Computed properties of Na2PdF3Br (Amm2)

This crystal was derived from K2PdF3Br (Amm2; itself a constructed crystal) by replacing K by Na.

We optimised the atoms and lattice with plane-wave PBEsol in our DFT code, keeping the symmetry. We then ran the hybrid HSE06 (our DFT code) on the result. For comparison we relaxed it with the machine-learned potential SevenNet-0.

Computing times, on virtual CPUs of a shared AMD EPYC server
Method | k-points | One run
PBEsol (our DFT code) | 11×6×6 | 44 s on 1 CPU
r2SCAN (our DFT code) | 11×6×6 | 33 s on 1 CPU
OFR2 (VASP) | 11×6×6 | not given
HSE06 (our DFT code) | 10×6×6 | 62 s on 4 CPUs
SevenNet-0 | n/a | under 1 s on 1 CPU
PBEsol+DMFT (w2dynamics) | 10×6×6 | not given
One run is the wall time to compute the 7-atom cell from scratch, at fixed geometry with those k-points, plus any analysis of its bands, orbitals and charges, which differs between methods. DMFT's k-points and times are for primitive cells, which can have fewer atoms, and one run covers its bands and all the iterations of its loop.

A machine-learned potential finds that this structure, once disturbed, distorts and gains at least 40 meV per atom. The formation energy's elemental references include the Br2 molecule.

data_Na2PdF3Br
_symmetry_space_group_name_H-M 'Amm2'
_symmetry_Int_Tables_number 38
_cell_length_a 3.339
_cell_length_b 9.444
_cell_length_c 7.309
_cell_angle_alpha 90
_cell_angle_beta 90
_cell_angle_gamma 90
loop_
_atom_site_label
_atom_site_fract_x
_atom_site_fract_y
_atom_site_fract_z
F1 0.5 0 0.0144
F2 0.5 0.2089 0.2855
Na1 0 0.3052 0.4772
Br1 0.5 0 0.6138
Pd1 0.5 0 0.2932

Na has 6 F at 2.36 to 2.81 Å; Pd has 1 Br at 2.34 and 3 F at 1.97 to 2.04 Å.

At 0 K, PBEsol finds it unstable, with imaginary vibration at the zone centre (down to 47i cm⁻¹).

Band gap (eV): PBEsol gives 0.17, HSE06 gives 1.61
Formation energy (eV/atom): PBEsol gives −1.800, SevenNet-0 gives −1.818
Volume per atom (Å³): PBEsol gives 16.46, SevenNet-0 gives 16.67
Harmonic-mean electron mass (m_e): HSE06 gives 0.835
Highest TO phonon at Γ (cm⁻¹): PBEsol gives 521, SevenNet-0 gives 470

The PBEsol gap is so narrow that the bands may be crossed or inverted. Dynamical mean-field theory (PBEsol+DMFT in w2dynamics; U = 5.2 eV and J = 0.7 eV on Pd d; a static U of 3 eV on Br p and 12 eV on F p) describes the paramagnet at 600 K. Such results depend on U and J, and a gap is typically 0.6 eV off. The paramagnet is an insulator, whose states are 32% Pd d just below the gap and 60% just above. It has a gap of about 0.3 eV and no large unscreened d moment.